Relaxed structures from a DFT study of Ni substituting for Si at the Σ11 (113)[1-10] symmetric tilt grain boundary in fluorite CoSi2

They can include metastable forms and reference structures, such as a clean host or a free molecule. Learned potentials proposed many of the starting structures, and made any amorphous part.

A periodic cell (Co60NiSi119), relaxed in r2SCAN with the first 26 atoms held:
180
Lattice="9.3966 6.233 0 -5.638 6.233 0 0 0 24.167" pbc="T T T"
Si -1.751 3.025 0.036
Si 1.753 2.995 0.038
Si 3.632 9.229 0.038
Si 0.128 9.258 0.036
Si -3.774 4.719 1.103
Si 3.744 4.719 1.103
Si 0.012 4.784 1.135
Si 1.891 11.017 1.135
Si -1.89 6.442 1.382
Si 5.627 6.442 1.382
Si 0.009 0.153 1.489
Si 1.889 6.386 1.489
Si 1.903 6.186 22.574
Si 3.783 12.419 22.574
Si -1.891 6.326 22.694
Si 5.626 6.326 22.694
Co -0.003 2.228 22.853
Co 1.876 8.461 22.853
Si -3.765 4.527 23.04
Si 3.752 4.527 23.04
Si -0.001 4.692 23.037
Si 1.878 10.925 23.037
Co -3.831 6.83 24.094
Co 3.687 6.83 24.094
Co 0.06 6.886 24.142
Co 7.578 6.886 24.142
Co -1.873 4.111 2.033
Co 5.645 4.111 2.032
Co 1.869 4.045 2.055
Co 3.748 10.28 2.058
Si 1.884 1.766 2.29
Si 0 8.033 2.287
Si 3.761 8 2.29
Si 7.515 8.034 2.288
Si -0.012 3.494 3.293
Si 3.77 3.489 3.274
Si 1.866 9.729 3.298
Si 5.648 9.726 3.278
Co -0.002 1.216 3.482
Co -1.872 7.441 3.454
Co 1.875 7.449 3.484
Co 5.64 7.444 3.455
Si -1.876 5.201 4.058
Si 1.88 5.193 4.051
Si 5.642 5.202 4.055
Si 3.758 11.429 4.053
Si -3.752 6.881 4.725
Si 3.761 6.884 4.731
Si 7.512 6.897 4.746
Si -0.002 6.894 4.756
Co 3.765 4.629 5.244
Co -3.754 4.632 5.258
Co -0.001 4.639 5.263
Co 1.877 10.877 5.27
Si -1.864 8.558 5.546
Si 5.637 8.561 5.547
Si -0.001 2.331 5.554
Si 1.87 8.566 5.563
Si 1.886 4.06 6.432
Si 3.76 10.306 6.435
Si -1.875 4.071 6.451
Si 5.632 4.071 6.455
Co 1.89 1.748 6.723
Co 3.749 7.991 6.731
Co 0.004 7.999 6.777
Co 7.512 8.006 6.763
Si 3.745 5.747 7.228
Si -3.745 5.738 7.257
Si 0.022 5.74 7.261
Si 7.512 5.752 7.265
Si 0.006 1.214 7.944
Si 5.628 7.451 7.949
Si -1.874 7.42 7.954
Si 1.876 7.433 8.021
Co 1.907 5.137 8.47
Co -1.851 5.179 8.529
Co 5.596 5.225 8.513
Co 3.772 11.442 8.508
Si 1.907 2.833 8.676
Si -1.892 2.898 8.747
Si 3.773 9.132 8.666
Si -0.041 9.173 8.751
Si -3.675 4.598 9.7
Si 1.802 10.932 9.678
Si -0.015 4.729 9.788
Si 3.817 4.66 9.798
Co 1.902 8.734 9.937
Co 0.011 2.342 9.987
Co -1.871 8.466 10.017
Co 5.575 8.508 10.018
Si -0.025 0.079 10.498
Ni 1.856 6.317 10.502
Si -1.885 6.141 10.647
Si 5.649 6.17 10.639
Co 1.897 3.911 10.734
Co 3.771 10.276 10.774
Si 1.882 1.559 10.949
Si 3.648 7.704 10.865
Si 0.107 7.821 10.867
Si 7.507 7.974 10.956
Co 7.6 5.676 12.017
Si 0.078 3.245 12.119
Si 3.712 3.195 12.1
Co 3.746 5.547 12.129
Co -3.84 5.612 12.069
Co 0.013 5.594 12.121
Si 5.466 9.444 12.115
Si 2 9.493 12.106
Si 0.018 7.765 13.143
Si 1.868 1.478 13.221
Si 3.736 7.705 13.171
Si 7.528 7.767 13.188
Si -1.876 6.039 13.48
Si 5.647 6.043 13.474
Si 1.872 6.066 13.524
Si 3.745 12.334 13.579
Co 0.007 2.194 14.147
Co -1.876 8.365 14.11
Co 1.884 8.428 14.122
Co 5.62 8.373 14.107
Si 3.759 4.447 14.363
Si -3.762 4.451 14.362
Si -0.005 4.485 14.371
Si 1.874 10.71 14.361
Si -0.006 8.981 15.348
Si -1.895 2.756 15.358
Si 1.895 2.758 15.369
Si 3.762 8.977 15.364
Co -1.895 5.032 15.546
Co 5.638 5.033 15.54
Co 1.885 5.032 15.568
Co 3.757 11.259 15.566
Si 0 1.049 16.134
Si -1.879 7.277 16.133
Si 1.879 7.284 16.116
Si 5.631 7.278 16.129
Si -3.759 5.583 16.83
Si -0.006 5.594 16.799
Si 3.765 5.582 16.822
Si 7.511 5.595 16.806
Co 1.882 1.608 17.342
Co 0 7.846 17.333
Co 3.758 7.837 17.343
Co 7.512 7.846 17.334
Si -1.888 3.921 17.633
Si 1.884 3.916 17.636
Si 5.633 3.918 17.627
Si 3.762 10.144 17.635
Si -0.002 2.187 18.512
Si -1.876 8.414 18.524
Si 1.878 8.419 18.511
Si 5.638 8.413 18.524
Co -0.002 4.496 18.807
Co 3.761 4.479 18.848
Co 1.879 10.729 18.809
Co -3.76 4.478 18.852
Si -3.766 6.736 19.335
Si 0.007 6.74 19.329
Si 3.75 6.735 19.335
Si 7.523 6.74 19.331
Si -1.874 5.051 20.038
Si 1.874 5.051 20.032
Si 5.645 5.05 20.037
Si 3.752 11.283 20.036
Co -0.001 1.068 20.59
Co -1.876 7.288 20.589
Co 1.878 7.3 20.59
Co 5.64 7.288 20.59
Si 3.765 3.346 20.824
Si -0.008 3.385 20.759
Si 1.872 9.617 20.759
Si 5.643 9.578 20.826
Si 1.951 1.624 21.763
Si -0.079 7.878 21.781
Si 3.829 7.856 21.763
Si 7.438 7.878 21.781
Co 1.85 3.909 22.08
Co -1.854 3.96 22.096
Co 5.663 3.96 22.096
Co 3.729 10.141 22.082

A periodic cell (Co60NiSi119, net moment 1.2 μB), relaxed in r2SCAN with the first 26 atoms held:
180
Lattice="9.3966 6.233 0 -5.638 6.233 0 0 0 24.167" pbc="T T T"
Si -1.751 3.025 0.036
Si 1.753 2.995 0.038
Si 3.632 9.229 0.038
Si 0.128 9.258 0.036
Si -3.774 4.719 1.103
Si 3.744 4.719 1.103
Si 0.012 4.784 1.135
Si 1.891 11.017 1.135
Si -1.89 6.442 1.382
Si 5.627 6.442 1.382
Si 0.009 0.153 1.489
Si 1.889 6.386 1.489
Si 1.903 6.186 22.574
Si 3.783 12.419 22.574
Si -1.891 6.326 22.694
Si 5.626 6.326 22.694
Co -0.003 2.228 22.853
Co 1.876 8.461 22.853
Si -3.765 4.527 23.04
Si 3.752 4.527 23.04
Si -0.001 4.692 23.037
Si 1.878 10.925 23.037
Co -3.831 6.83 24.094
Co 3.687 6.83 24.094
Co 0.06 6.886 24.142
Co 7.578 6.886 24.142
Co -1.873 4.111 2.031
Co 5.645 4.111 2.033
Co 1.869 4.045 2.055
Co 3.749 10.28 2.058
Si 1.878 1.765 2.284
Si -0.004 8.034 2.285
Si 3.765 8.001 2.286
Si 7.52 8.033 2.284
Si -0.014 3.491 3.291
Si 3.768 3.492 3.275
Si 1.867 9.73 3.295
Si 5.648 9.727 3.279
Co -1.882 7.443 3.445
Co 5.649 7.443 3.446
Co -0.003 1.213 3.484
Co 1.878 7.45 3.476
Si 1.878 5.194 4.047
Si -1.882 5.2 4.056
Si 5.643 5.2 4.055
Si 3.757 11.426 4.054
Si -3.755 6.88 4.723
Si -0.01 6.889 4.726
Si 3.768 6.876 4.702
Si 7.513 6.894 4.752
Co -3.757 4.634 5.263
Co -0.004 4.637 5.261
Co 3.761 4.63 5.254
Co 1.876 10.876 5.273
Si -1.887 8.555 5.535
Si 1.875 8.564 5.545
Si 5.651 8.556 5.537
Si -0.005 2.329 5.557
Si 1.878 4.05 6.425
Si 5.637 4.069 6.449
Si 3.757 10.291 6.437
Si -1.881 4.072 6.451
Co 1.877 1.739 6.732
Co -0.018 7.993 6.73
Co 3.775 7.964 6.695
Co 7.515 8.005 6.766
Si -3.78 5.733 7.267
Si 0.003 5.74 7.254
Si 3.765 5.728 7.256
Si 7.523 5.742 7.281
Si 1.884 7.403 7.883
Si -0.005 1.191 7.963
Si -1.882 7.436 7.963
Si 5.637 7.429 7.962
Co -1.887 5.205 8.522
Co 1.884 5.159 8.496
Co 5.653 5.195 8.542
Co 3.744 11.407 8.53
Si 3.788 9.094 8.642
Si -1.889 2.908 8.742
Si 1.896 2.855 8.678
Si -0.019 9.131 8.702
Si -3.679 4.62 9.726
Si -0.07 4.64 9.685
Si 3.841 4.613 9.708
Co 1.912 8.524 9.822
Si 1.731 10.806 9.901
Co 0.033 2.358 9.989
Co -1.885 8.534 10.029
Co 5.603 8.537 10.006
Si -0.036 0.071 10.506
Si 1.856 6.303 10.47
Si -1.841 6.187 10.629
Si 5.605 6.218 10.631
Co 1.886 4.025 10.767
Co 3.777 10.234 10.766
Si 1.881 1.568 10.947
Si 3.683 7.86 10.947
Si 0.08 8.02 10.942
Si 7.518 7.979 10.946
Co 0.093 5.687 12.016
Co 7.561 5.805 11.988
Si 0.116 3.264 12.118
Si 3.639 3.269 12.115
Co -3.79 5.624 12.055
Co 3.657 5.672 12.063
Ni 1.771 9.399 12.109
Si 5.581 9.485 12.107
Si 1.873 1.488 13.215
Si 0.105 7.843 13.198
Si 3.663 7.834 13.217
Si 7.522 7.815 13.19
Si 5.614 6.101 13.447
Si -1.839 6.078 13.451
Si 3.736 12.341 13.54
Si 1.875 6.121 13.613
Co 0.012 2.216 14.143
Co -1.866 8.394 14.09
Co 5.614 8.409 14.11
Si 1.859 10.678 14.111
Si -3.763 4.488 14.341
Si 3.768 4.475 14.35
Co 1.882 8.374 14.346
Si 0.005 4.499 14.367
Si 1.903 2.747 15.374
Si -1.892 2.771 15.36
Si -0.048 8.991 15.401
Si 3.795 8.981 15.418
Co 5.656 5.04 15.501
Co -1.885 5.056 15.52
Co 3.724 11.254 15.529
Co 1.895 5.01 15.583
Si -0.008 1.045 16.119
Si -1.879 7.292 16.127
Si 5.642 7.283 16.122
Si 1.885 7.243 16.224
Si -3.771 5.579 16.803
Si -0.009 5.592 16.807
Si 3.786 5.576 16.825
Si 7.508 5.601 16.784
Co 1.876 1.594 17.338
Co 7.517 7.858 17.333
Co -0.019 7.842 17.371
Co 3.784 7.823 17.381
Si -1.884 3.934 17.625
Si 1.883 3.904 17.649
Si 5.634 3.928 17.632
Si 3.763 10.15 17.636
Si 0.001 2.187 18.511
Si -1.892 8.413 18.536
Si 1.883 8.42 18.528
Si 5.653 8.417 18.537
Co -3.758 4.486 18.839
Co -0.003 4.499 18.811
Co 1.88 10.736 18.799
Co 3.762 4.48 18.851
Si -3.766 6.737 19.338
Si 7.526 6.744 19.326
Si 0.003 6.737 19.353
Si 3.755 6.73 19.363
Si -1.877 5.052 20.039
Si 1.874 5.051 20.037
Si 5.649 5.051 20.04
Si 3.753 11.285 20.031
Co 0 1.068 20.59
Co -1.883 7.29 20.598
Co 1.878 7.303 20.598
Co 5.647 7.29 20.596
Si 3.765 3.347 20.827
Si -0.009 3.384 20.759
Si 1.872 9.623 20.758
Si 5.645 9.584 20.822
Si 1.948 1.623 21.77
Si -0.082 7.88 21.787
Si 3.834 7.859 21.769
Si 7.441 7.878 21.786
Co 1.85 3.908 22.081
Co -1.854 3.961 22.096
Co 5.663 3.96 22.096
Co 3.729 10.143 22.078

A periodic cell (Co60NiSi119), relaxed in r2SCAN with the first 26 atoms held:
180
Lattice="9.3966 6.233 0 -5.638 6.233 0 0 0 24.167" pbc="T T T"
Si -1.751 3.025 0.036
Si 1.753 2.995 0.038
Si 3.632 9.229 0.038
Si 0.128 9.258 0.036
Si -3.774 4.719 1.103
Si 3.744 4.719 1.103
Si 0.012 4.784 1.135
Si 1.891 11.017 1.135
Si -1.89 6.442 1.382
Si 5.627 6.442 1.382
Si 0.009 0.153 1.489
Si 1.889 6.386 1.489
Si 1.903 6.186 22.574
Si 3.783 12.419 22.574
Si -1.891 6.326 22.694
Si 5.626 6.326 22.694
Co -0.003 2.228 22.853
Co 1.876 8.461 22.853
Si -3.765 4.527 23.04
Si 3.752 4.527 23.04
Si -0.001 4.692 23.037
Si 1.878 10.925 23.037
Co -3.831 6.83 24.094
Co 3.687 6.83 24.094
Co 0.06 6.886 24.142
Co 7.578 6.886 24.142
Co -1.873 4.113 2.034
Co 5.645 4.113 2.036
Co 1.87 4.05 2.058
Co 3.749 10.28 2.056
Si 1.884 1.77 2.288
Si 0 8.036 2.287
Si 3.762 8.001 2.287
Si 7.516 8.036 2.287
Si -0.011 3.503 3.299
Si 3.767 3.499 3.284
Si 1.868 9.733 3.297
Si 5.647 9.731 3.28
Co -0.002 1.221 3.482
Co -1.874 7.448 3.453
Co 5.641 7.447 3.452
Co 1.879 7.452 3.483
Si 3.759 11.435 4.047
Si -1.876 5.207 4.058
Si 1.878 5.197 4.057
Si 5.641 5.207 4.06
Si -3.752 6.894 4.728
Si -0.005 6.902 4.746
Si 3.764 6.889 4.729
Si 7.512 6.904 4.747
Co -3.757 4.645 5.255
Co 3.76 4.641 5.264
Co -0.002 4.65 5.275
Co 1.885 10.884 5.27
Si -1.874 8.566 5.549
Si 5.643 8.569 5.544
Si -0.002 2.342 5.555
Si 1.879 8.574 5.552
Si 5.642 4.08 6.447
Si 3.765 10.312 6.446
Si -1.885 4.086 6.455
Si 1.877 4.071 6.457
Co 1.878 1.765 6.726
Co 3.76 7.998 6.729
Co 0.005 8.011 6.757
Co 7.516 8.016 6.758
Si -3.769 5.76 7.249
Si -0.003 5.758 7.272
Si 3.751 5.75 7.261
Si 7.549 5.761 7.265
Si 5.638 7.446 7.947
Si 0.003 1.216 7.965
Si 1.882 7.442 7.953
Si -1.882 7.46 7.961
Co -1.909 5.224 8.517
Co 1.872 5.2 8.524
Co 5.659 5.219 8.501
Co 3.789 11.432 8.536
Si 1.881 2.843 8.725
Si -1.902 2.924 8.738
Si 3.774 9.107 8.683
Si 0.019 9.161 8.73
Si -3.665 4.583 9.742
Si 3.845 4.649 9.698
Si -0.111 4.692 9.725
Si 1.828 10.888 9.7
Co -0.038 2.423 9.947
Co 5.61 8.5 10.013
Co -1.835 8.627 9.95
Co 1.917 8.578 9.995
Si 0.111 0.116 10.546
Si 1.846 6.307 10.509
Si -1.97 6.248 10.618
Si 5.661 6.16 10.618
Co 1.868 4.039 10.764
Co 3.767 10.249 10.77
Si 7.536 7.939 10.936
Si -0.001 7.974 10.94
Ni 1.888 1.52 11.001
Si 3.759 7.793 10.955
Co 7.607 5.645 12.007
Co 0.051 5.66 12.008
Si 0.173 3.207 12.089
Si 3.568 3.18 12.081
Co 3.691 5.596 12.051
Si 5.541 9.412 12.127
Si 2.003 9.481 12.117
Co -3.817 5.498 12.178
Si 1.863 1.406 13.153
Si -0.007 7.748 13.173
Si 3.745 7.68 13.219
Si 7.545 7.738 13.177
Si 5.652 6.01 13.441
Si -1.871 6.005 13.474
Si 1.857 6.078 13.553
Si 3.746 12.295 13.587
Co 0.026 2.172 14.124
Co -1.909 8.346 14.099
Co 5.638 8.32 14.12
Co 1.879 8.416 14.127
Si 3.751 4.427 14.326
Si -0.004 4.456 14.339
Si -3.758 4.411 14.371
Si 1.874 10.694 14.373
Si -0.022 8.967 15.347
Si -1.884 2.728 15.351
Si 1.89 2.721 15.357
Si 3.771 8.962 15.369
Co -1.875 5.002 15.542
Co 1.879 5.009 15.547
Co 5.622 5.012 15.52
Co 3.754 11.233 15.579
Si 0.007 1.028 16.121
Si -1.887 7.254 16.121
Si 1.877 7.266 16.121
Si 5.635 7.254 16.145
Si -3.75 5.564 16.815
Si -0.002 5.577 16.797
Si 3.758 5.564 16.814
Si 7.503 5.575 16.801
Co 1.883 1.588 17.343
Co -0.006 7.832 17.325
Co 3.756 7.82 17.341
Co 7.519 7.827 17.33
Si -1.884 3.901 17.633
Si 1.883 3.897 17.625
Si 5.629 3.907 17.622
Si 3.761 10.126 17.644
Si 0.003 2.175 18.509
Si -1.878 8.403 18.52
Si 1.874 8.408 18.508
Si 5.641 8.403 18.52
Co -3.757 4.47 18.846
Co 0.003 4.486 18.805
Co 3.758 4.469 18.843
Co 1.872 10.718 18.807
Si -3.767 6.726 19.338
Si 0.006 6.731 19.326
Si 3.749 6.726 19.336
Si 7.525 6.73 19.33
Si -1.87 5.044 20.034
Si 1.875 5.044 20.03
Si 5.64 5.044 20.036
Si 3.751 11.276 20.031
Co -0.002 1.062 20.59
Co -1.876 7.283 20.588
Co 1.878 7.295 20.589
Co 5.64 7.284 20.587
Si 3.764 3.341 20.822
Si -0.006 3.379 20.758
Si 1.87 9.612 20.758
Si 5.644 9.574 20.824
Si 1.95 1.621 21.761
Si -0.079 7.876 21.78
Si 3.829 7.854 21.762
Si 7.437 7.876 21.781
Co 1.85 3.907 22.08
Co -1.855 3.958 22.095
Co 5.662 3.958 22.096
Co 3.729 10.14 22.08

A slab (Co60NiSi119, net moment 1.2 μB), relaxed in r2SCAN with the first 26 atoms held:
180
Lattice="9.3966 6.233 0 -5.638 6.233 0 0 0 36.9" pbc="T T F"
Si 1.898 6.158 16.86
Si 3.777 12.391 16.86
Si -1.894 6.297 16.988
Si 5.623 6.297 16.988
Co -0.006 2.196 17.152
Co 1.874 8.429 17.152
Si -3.769 4.502 17.34
Si 3.748 4.502 17.34
Si -0.004 4.662 17.339
Si 1.875 10.895 17.339
Co -3.834 6.801 18.39
Co 3.683 6.801 18.39
Co 0.057 6.857 18.439
Co 7.574 6.857 18.439
Si -1.757 2.994 18.504
Si 1.75 2.966 18.503
Si 0.123 9.226 18.504
Si 3.63 9.199 18.503
Si -3.775 4.689 19.567
Si 3.742 4.689 19.567
Si 0.009 4.753 19.599
Si 1.889 10.986 19.599
Si -1.894 6.41 19.857
Si 5.624 6.41 19.857
Si 0.006 0.122 19.954
Si 1.886 6.355 19.954
Si -0.018 3.251 6.49
Co -0.006 5.525 6.833
Co 7.546 5.619 6.912
Si -0.006 7.788 7.171
Si 7.632 7.862 7.242
Si 1.771 1.718 7.297
Si 3.715 7.817 7.37
Ni 5.628 3.842 7.653
Si -5.585 6.21 7.991
Si -1.809 6.176 7.99
Si 1.841 6.179 7.953
Si 5.694 6.168 7.966
Co -1.895 8.423 8.302
Co 5.622 8.387 8.282
Co 1.849 8.468 8.333
Co -0.003 2.194 8.616
Si -3.771 4.392 8.718
Si 3.672 4.447 8.68
Si -0.003 4.432 8.783
Si 1.964 10.691 8.788
Si -1.944 2.733 9.607
Si 1.918 2.757 9.646
Si 3.767 8.975 9.597
Si -0.032 8.924 9.67
Co -1.926 5.018 9.921
Co 1.896 5.048 9.943
Co 5.613 4.978 9.923
Co 3.805 11.228 9.972
Si 1.874 7.304 10.345
Si 5.628 7.266 10.344
Si -1.896 7.289 10.354
Si -0.002 0.992 10.476
Si -0.018 5.572 11.126
Si 7.501 5.566 11.126
Si -3.748 5.579 11.192
Si 3.77 5.573 11.16
Co 1.901 1.6 11.63
Co -0.008 7.808 11.603
Co 3.756 7.826 11.578
Co 7.477 7.816 11.604
Si -1.897 3.872 11.963
Si 1.886 3.889 11.965
Si 5.627 3.875 11.97
Si 3.769 10.103 11.976
Si -0.015 2.162 12.8
Si -1.868 8.395 12.829
Si 1.875 8.389 12.796
Si 5.62 8.392 12.82
Co -0.007 4.465 13.115
Co 1.875 10.701 13.118
Co -3.759 4.449 13.182
Co 3.759 4.456 13.17
Si -3.763 6.713 13.626
Si 0.004 6.714 13.614
Si 3.747 6.721 13.6
Si 7.515 6.716 13.619
Si -1.875 5.029 14.349
Si 1.868 5.029 14.338
Si 5.642 5.028 14.347
Si 3.745 11.259 14.344
Co -0.006 1.046 14.877
Co -1.877 7.265 14.885
Co 1.876 7.28 14.876
Co 5.632 7.262 14.88
Si 3.763 3.316 15.133
Si -0.01 3.355 15.062
Si 5.639 9.545 15.136
Si 1.871 9.587 15.06
Si 1.947 1.595 16.06
Si -0.079 7.849 16.078
Si 3.824 7.827 16.058
Si 7.433 7.849 16.073
Co -1.856 3.928 16.399
Co 1.846 3.88 16.379
Co 5.661 3.929 16.398
Co 3.725 10.112 16.384
Co 1.869 4.016 20.518
Co -1.876 4.078 20.499
Co 5.641 4.078 20.498
Co 3.748 10.249 20.517
Si 1.879 1.738 20.76
Si -0.006 8 20.758
Si 3.758 7.971 20.759
Si 7.511 8 20.758
Si -0.013 3.453 21.746
Si 3.764 3.459 21.744
Si 1.867 9.687 21.746
Si 5.643 9.692 21.745
Co -0.004 1.18 21.95
Co -1.882 7.415 21.931
Co 1.876 7.414 21.949
Co 5.636 7.415 21.93
Si -1.887 5.171 22.521
Si 1.877 5.164 22.509
Si 5.63 5.171 22.52
Si 3.756 11.397 22.509
Si -3.758 6.849 23.203
Si 3.76 6.849 23.203
Si -0.006 6.861 23.22
Si 7.511 6.861 23.221
Co -3.765 4.593 23.724
Co -0.001 4.602 23.704
Co 3.753 4.593 23.724
Co 1.878 10.835 23.704
Si -0.01 2.302 24.013
Si -1.891 8.521 24.03
Si 1.87 8.535 24.013
Si 5.626 8.521 24.03
Si -1.874 4.027 24.89
Si 1.869 4.009 24.887
Si 5.643 4.027 24.89
Si 3.748 10.242 24.887
Co 1.843 1.705 25.224
Co 3.723 7.938 25.224
Co 0.012 7.976 25.238
Co 7.529 7.976 25.238
Si -3.77 5.705 25.711
Si 0.033 5.728 25.675
Si 3.747 5.705 25.711
Si 7.55 5.728 25.675
Si -1.886 7.407 26.418
Si 5.631 7.407 26.418
Si -0.024 1.167 26.505
Si 1.856 7.4 26.505
Co 1.842 5.125 26.946
Co -1.815 5.177 26.904
Co 5.702 5.177 26.904
Co 3.721 11.358 26.947
Si 1.808 2.824 27.175
Si -1.876 2.875 27.232
Si 0.004 9.108 27.232
Si 3.688 9.057 27.175
Si -3.681 4.612 28.012
Si 3.836 4.612 28.012
Si -0.068 4.551 28.167
Si 1.812 10.784 28.167
Co -1.944 8.599 28.337
Co 5.573 8.599 28.337
Co -0.043 2.299 28.575
Co 1.837 8.532 28.575
Si 0.01 0.06 28.933
Si -1.862 6.331 28.938
Si 1.89 6.293 28.933
Si 5.656 6.331 28.938
Co 1.913 3.967 29.229
Co 3.792 10.2 29.23
Si 1.911 1.694 29.65
Si 3.79 7.927 29.65
Si -0.124 8.047 29.569
Si 7.393 8.046 29.569
Co -3.761 5.687 29.964
Co 3.756 5.687 29.964
Si 3.923 3.505 30.415
Si 5.802 9.738 30.415

A slab (Co60NiSi119, net moment 3.1 μB), relaxed in r2SCAN with the first 26 atoms held:
180
Lattice="9.3966 6.233 0 -5.638 6.233 0 0 0 36.9" pbc="T T F"
Si 1.898 6.158 16.86
Si 3.777 12.391 16.86
Si -1.894 6.297 16.988
Si 5.623 6.297 16.988
Co -0.006 2.196 17.152
Co 1.874 8.429 17.152
Si -3.769 4.502 17.34
Si 3.748 4.502 17.34
Si -0.004 4.662 17.339
Si 1.875 10.895 17.339
Co -3.834 6.801 18.39
Co 3.683 6.801 18.39
Co 0.057 6.857 18.439
Co 7.574 6.857 18.439
Si -1.757 2.994 18.504
Si 1.75 2.966 18.503
Si 0.123 9.226 18.504
Si 3.63 9.199 18.503
Si -3.775 4.689 19.567
Si 3.742 4.689 19.567
Si 0.009 4.753 19.599
Si 1.889 10.986 19.599
Si -1.894 6.41 19.857
Si 5.624 6.41 19.857
Si 0.006 0.122 19.954
Si 1.886 6.355 19.954
Si -0.002 3.261 6.49
Co 7.607 5.608 6.838
Co 0.03 5.513 6.871
Si 7.631 7.927 7.234
Si 1.788 1.738 7.26
Si 0.009 7.753 7.326
Si 3.768 7.778 7.301
Ni 3.727 10.126 7.648
Si -5.502 6.245 7.9
Si 1.883 6.138 7.972
Si 5.629 6.146 7.966
Si -1.806 6.15 7.983
Co -1.899 8.395 8.308
Co 1.912 8.425 8.324
Co 5.628 8.425 8.297
Co 0.002 2.186 8.618
Si -3.693 4.408 8.725
Si 3.754 4.402 8.711
Si 0.016 4.419 8.813
Si 1.777 10.636 8.788
Si -1.924 2.726 9.623
Si 1.921 2.748 9.64
Si -0.021 8.967 9.561
Si 3.78 8.922 9.678
Co -1.913 5.018 9.94
Co 5.593 5.016 9.948
Co 3.763 11.212 9.906
Co 1.922 5.029 9.955
Si 5.638 7.28 10.348
Si -1.884 7.288 10.359
Si 1.875 7.29 10.355
Si -0.005 0.98 10.474
Si 0.001 5.588 11.126
Si 7.507 5.565 11.127
Si -3.777 5.565 11.169
Si 3.756 5.574 11.19
Co 1.896 1.584 11.625
Co 0.001 7.84 11.568
Co 3.758 7.821 11.611
Co 7.486 7.812 11.612
Si -1.894 3.87 11.969
Si 1.891 3.874 11.972
Si 5.624 3.88 11.968
Si 3.762 10.118 11.962
Si -0.011 2.163 12.8
Si -1.866 8.395 12.817
Si 1.872 8.394 12.798
Si 5.626 8.387 12.828
Co -0.005 4.471 13.112
Co 1.877 10.703 13.119
Co -3.766 4.449 13.171
Co 3.756 4.448 13.185
Si -3.762 6.711 13.625
Si 0.005 6.725 13.591
Si 3.748 6.715 13.618
Si 7.514 6.716 13.625
Si -1.877 5.026 14.342
Si 1.864 5.03 14.341
Si 5.644 5.027 14.347
Si 3.746 11.261 14.345
Co -0.004 1.047 14.876
Co -1.873 7.261 14.878
Co 1.871 7.281 14.877
Co 5.633 7.263 14.889
Si 3.763 3.309 15.138
Si -0.011 3.357 15.061
Si 5.639 9.548 15.133
Si 1.871 9.587 15.06
Si 1.949 1.594 16.057
Si -0.081 7.849 16.078
Si 3.823 7.828 16.06
Si 7.435 7.851 16.076
Co -1.856 3.93 16.396
Co 1.846 3.878 16.381
Co 5.661 3.929 16.4
Co 3.724 10.112 16.383
Co 1.869 4.016 20.517
Co -1.876 4.078 20.499
Co 5.641 4.078 20.498
Co 3.748 10.249 20.517
Si 1.879 1.738 20.76
Si -0.006 8 20.758
Si 3.758 7.971 20.759
Si 7.511 8 20.758
Si -0.013 3.453 21.745
Si 3.764 3.459 21.744
Si 1.867 9.686 21.745
Si 5.644 9.692 21.745
Co -0.004 1.18 21.95
Co -1.882 7.415 21.931
Co 1.876 7.413 21.95
Co 5.636 7.415 21.93
Si -1.888 5.171 22.52
Si 1.877 5.164 22.509
Si 5.63 5.171 22.52
Si 3.756 11.396 22.509
Si -3.758 6.848 23.203
Si 3.76 6.848 23.203
Si -0.007 6.861 23.22
Si 7.511 6.861 23.221
Co -3.765 4.593 23.724
Co -0.001 4.601 23.704
Co 3.752 4.593 23.724
Co 1.878 10.835 23.704
Si -0.01 2.301 24.013
Si -1.891 8.521 24.03
Si 1.87 8.535 24.013
Si 5.626 8.521 24.03
Si -1.874 4.027 24.89
Si 1.869 4.009 24.886
Si 5.643 4.027 24.89
Si 3.748 10.242 24.887
Co 1.843 1.704 25.224
Co 3.723 7.937 25.224
Co 0.012 7.976 25.238
Co 7.529 7.976 25.238
Si -3.77 5.705 25.711
Si 0.033 5.728 25.675
Si 3.747 5.705 25.711
Si 7.55 5.728 25.675
Si -1.886 7.407 26.418
Si 5.631 7.407 26.418
Si -0.024 1.167 26.505
Si 1.855 7.4 26.505
Co 1.842 5.125 26.946
Co -1.815 5.177 26.904
Co 5.702 5.177 26.904
Co 3.721 11.358 26.947
Si 1.808 2.824 27.175
Si -1.876 2.875 27.232
Si 0.004 9.108 27.232
Si 3.688 9.057 27.176
Si -3.681 4.613 28.013
Si 3.836 4.612 28.012
Si -0.068 4.551 28.166
Si 1.812 10.784 28.167
Co -1.944 8.599 28.337
Co 5.573 8.599 28.337
Co -0.043 2.299 28.575
Co 1.837 8.532 28.575
Si 0.01 0.06 28.933
Si -1.862 6.331 28.938
Si 1.89 6.293 28.933
Si 5.655 6.331 28.937
Co 1.913 3.967 29.229
Co 3.792 10.2 29.23
Si 1.911 1.695 29.649
Si -0.124 8.047 29.569
Si 7.393 8.046 29.569
Si 3.79 7.927 29.65
Co -3.762 5.687 29.965
Co 3.756 5.688 29.963
Si 3.922 3.505 30.415
Si 5.802 9.738 30.415
